Relaxed crystal structures

Ba3Sc2O7 (I4/mmm), relaxed in r2SCAN:
{"group": "I4/mmm", "cell": {"a": 4.179, "c": 21.649}, "sites": [["Ba", "2a", 0, 0, 0], ["Ba", "4e", 0, 0, 0.1832], ["Sc", "4e", 0, 0, 0.4031], ["O", "2b", 0, 0, 0.5], ["O", "4e", 0, 0, 0.3058], ["O", "8g", 0, 0.5, 0.096]]}

Sr3Mo2O7 (I4/mmm), relaxed in PBEsol:
{"group": "I4/mmm", "cell": {"a": 3.948, "c": 20.316}, "sites": [["Sr", "2a", 0, 0, 0], ["Sr", "4e", 0, 0, 0.1852], ["Mo", "4e", 0, 0, 0.4034], ["O", "2b", 0, 0, 0.5], ["O", "4e", 0, 0, 0.3036], ["O", "8g", 0, 0.5, 0.0964]]}

BaNd2Cr2O7 (I4/mmm), relaxed in r2SCAN:
{"group": "I4/mmm", "cell": {"a": 3.904, "c": 20.075}, "sites": [["Ba", "2a", 0, 0, 0], ["Nd", "4e", 0, 0, 0.1811], ["Cr", "4e", 0, 0, 0.4006], ["O", "2b", 0, 0, 0.5], ["O", "4e", 0, 0, 0.2968], ["O", "8g", 0, 0.5, 0.1071]]}
